Relaxed crystal structures

Mg5InSi (P4/mmm), relaxed in r2SCAN:
{"group": "P4/mmm", "cell": {"a": 4.563, "c": 7.296}, "sites": [["Mg", "1a", 0, 0, 0], ["Mg", "4i", 0, 0.5, 0.2812], ["In", "1c", 0.5, 0.5, 0], ["Si", "1b", 0, 0, 0.5]]}

Pt4Zn2Si (P4/mmm), relaxed in r2SCAN:
{"group": "P4/mmm", "cell": {"a": 3.96, "c": 6.599}, "sites": [["Zn", "1a", 0, 0, 0], ["Pt", "4i", 0, 0.5, 0.277], ["Zn", "1c", 0.5, 0.5, 0], ["Si", "1b", 0, 0, 0.5]]}

Pt4Cd2Si (P4/mmm), relaxed in r2SCAN:
{"group": "P4/mmm", "cell": {"a": 4.024, "c": 7.062}, "sites": [["Cd", "1a", 0, 0, 0], ["Pt", "4i", 0, 0.5, 0.2974], ["Cd", "1c", 0.5, 0.5, 0], ["Si", "1b", 0, 0, 0.5]]}

Pt4CdInSi (P4/mmm), relaxed in PBEsol:
{"group": "P4/mmm", "cell": {"a": 4.03, "c": 6.974}, "sites": [["Cd", "1a", 0, 0, 0], ["Pt", "4i", 0, 0.5, 0.2945], ["In", "1c", 0.5, 0.5, 0], ["Si", "1b", 0, 0, 0.5]]}

Pt4ZnAlSi (P4/mmm), relaxed in r2SCAN:
{"group": "P4/mmm", "cell": {"a": 3.963, "c": 6.573}, "sites": [["Zn", "1a", 0, 0, 0], ["Pt", "4i", 0, 0.5, 0.2716], ["Al", "1c", 0.5, 0.5, 0], ["Si", "1b", 0, 0, 0.5]]}

Pt4ZnGaSi (P4/mmm), relaxed in PBEsol:
{"group": "P4/mmm", "cell": {"a": 3.945, "c": 6.617}, "sites": [["Zn", "1a", 0, 0, 0], ["Pt", "4i", 0, 0.5, 0.2748], ["Ga", "1c", 0.5, 0.5, 0], ["Si", "1b", 0, 0, 0.5]]}

MgPt4AlSi (P4/mmm), relaxed in PBEsol:
{"group": "P4/mmm", "cell": {"a": 3.98, "c": 6.607}, "sites": [["Mg", "1a", 0, 0, 0], ["Pt", "4i", 0, 0.5, 0.2758], ["Al", "1c", 0.5, 0.5, 0], ["Si", "1b", 0, 0, 0.5]]}

Pt4ZnInSi (P4/mmm), relaxed in r2SCAN:
{"group": "P4/mmm", "cell": {"a": 4.003, "c": 6.855}, "sites": [["Zn", "1a", 0, 0, 0], ["Pt", "4i", 0, 0.5, 0.2867], ["In", "1c", 0.5, 0.5, 0], ["Si", "1b", 0, 0, 0.5]]}
